Relaxed structures: LaZrSbO6

In LaZrSbO6, every Sb atom was replaced by P, Nb or Bi. Each began in the structure of LaZrSbO6, and the atoms and the lattice relaxed within its symmetry.

LaZrSbO6 (P312), relaxed in LDA (VASP):
{"group": "P312", "cell": {"a": 5.384, "c": 5.042}, "sites": [["La", "1a", 0, 0, 0], ["O", "6l", 0.3724, 0.0134, 0.281], ["Sb", "1f", "2/3", "1/3", 0.5], ["Zr", "1d", "1/3", "2/3", 0.5]]}

LaZrPO6 (P312), relaxed in PBEsol (our DFT code):
{"group": "P312", "cell": {"a": 5.108, "c": 5.022}, "sites": [["La", "1a", 0, 0, 0], ["O", "6l", 0.398, 0.0506, 0.3003], ["P", "1f", "2/3", "1/3", 0.5], ["Zr", "1d", "1/3", "2/3", 0.5]]}

LaZrPO6 (P312), relaxed in LDA (VASP):
{"group": "P312", "cell": {"a": 5.084, "c": 4.966}, "sites": [["La", "1a", 0, 0, 0], ["O", "6l", 0.398, 0.0511, 0.2995], ["P", "1f", "2/3", "1/3", 0.5], ["Zr", "1d", "1/3", "2/3", 0.5]]}

LaZrPO6 (P312), relaxed in r2SCAN+D3(BJ)-ATM (our DFT code):
{"group": "P312", "cell": {"a": 5.114, "c": 5.041}, "sites": [["La", "1a", 0, 0, 0], ["O", "6l", 0.3994, 0.0515, 0.3015], ["P", "1f", "2/3", "1/3", 0.5], ["Zr", "1d", "1/3", "2/3", 0.5]]}

LaZrNbO6 (P312), relaxed in r2SCAN (our DFT code):
{"group": "P312", "cell": {"a": 5.417, "c": 5.104}, "sites": [["La", "1a", 0, 0, 0], ["Nb", "1f", "2/3", "1/3", 0.5], ["O", "6l", 0.3741, 0.0137, 0.2845], ["Zr", "1d", "1/3", "2/3", 0.5]]}

LaZrNbO6 (P312), relaxed in PBEsol (our DFT code):
{"group": "P312", "cell": {"a": 5.389, "c": 5.067}, "sites": [["La", "1a", 0, 0, 0], ["Nb", "1f", "2/3", "1/3", 0.5], ["O", "6l", 0.3726, 0.0134, 0.2832], ["Zr", "1d", "1/3", "2/3", 0.5]]}

LaZrNbO6 (P312), relaxed in LDA (VASP):
{"group": "P312", "cell": {"a": 5.364, "c": 4.997}, "sites": [["La", "1a", 0, 0, 0], ["Nb", "1f", "2/3", "1/3", 0.5], ["O", "6l", 0.3727, 0.0135, 0.2817], ["Zr", "1d", "1/3", "2/3", 0.5]]}

LaZrNbO6 (P312), relaxed in r2SCAN+D3(BJ)-ATM (our DFT code):
{"group": "P312", "cell": {"a": 5.411, "c": 5.081}, "sites": [["La", "1a", 0, 0, 0], ["Nb", "1f", "2/3", "1/3", 0.5], ["O", "6l", 0.3743, 0.0136, 0.2836], ["Zr", "1d", "1/3", "2/3", 0.5]]}

LaZrBiO6 (P312), relaxed in PBEsol (our DFT code):
{"group": "P312", "cell": {"a": 5.529, "c": 5.12}, "sites": [["Bi", "1f", "2/3", "1/3", 0.5], ["La", "1a", 0, 0, 0], ["O", "6l", 0.0012, 0.3622, 0.2762], ["Zr", "1d", "1/3", "2/3", 0.5]]}

LaZrBiO6 (P312), relaxed in LDA (VASP):
{"group": "P312", "cell": {"a": 5.506, "c": 5.046}, "sites": [["Bi", "1f", "2/3", "1/3", 0.5], ["La", "1a", 0, 0, 0], ["O", "6l", 0.0011, 0.3621, 0.2747], ["Zr", "1d", "1/3", "2/3", 0.5]]}

LaZrBiO6 (P312), relaxed in r2SCAN+D3(BJ)-ATM (our DFT code):
{"group": "P312", "cell": {"a": 5.54, "c": 5.127}, "sites": [["Bi", "1f", "2/3", "1/3", 0.5], ["La", "1a", 0, 0, 0], ["O", "6l", 0.3635, 0.0006, 0.2776], ["Zr", "1d", "1/3", "2/3", 0.5]]}

LaZrBiO6 (P312), held on the lattice of LaZrSbO6, relaxed in r2SCAN (our DFT code):
{"group": "P312", "cell": {"a": 5.419, "c": 5.141}, "sites": [["Bi", "1f", "2/3", "1/3", 0.5], ["La", "1a", 0, 0, 0], ["O", "6l", 0.3636, 0.0008, 0.2745], ["Zr", "1d", "1/3", "2/3", 0.5]]}

LaZrBiO6 (P312), held on the lattice of LaZrSbO6, relaxed in PBEsol (our DFT code):
{"group": "P312", "cell": {"a": 5.406, "c": 5.109}, "sites": [["Bi", "1f", "2/3", "1/3", 0.5], ["La", "1a", 0, 0, 0], ["O", "6l", 0.0009, 0.3626, 0.2722], ["Zr", "1d", "1/3", "2/3", 0.5]]}

LaZrBiO6 (P312), held on the lattice of LaZrSbO6, relaxed in LDA (VASP):
{"group": "P312", "cell": {"a": 5.384, "c": 5.043}, "sites": [["Bi", "1f", "2/3", "1/3", 0.5], ["La", "1a", 0, 0, 0], ["O", "6l", 0.001, 0.3628, 0.2706], ["Zr", "1d", "1/3", "2/3", 0.5]]}

LaZrBiO6 (P312), held on the lattice of LaZrSbO6, relaxed in r2SCAN+D3(BJ)-ATM (our DFT code):
{"group": "P312", "cell": {"a": 5.413, "c": 5.119}, "sites": [["Bi", "1f", "2/3", "1/3", 0.5], ["La", "1a", 0, 0, 0], ["O", "6l", 0.3639, 0.0008, 0.2736], ["Zr", "1d", "1/3", "2/3", 0.5]]}
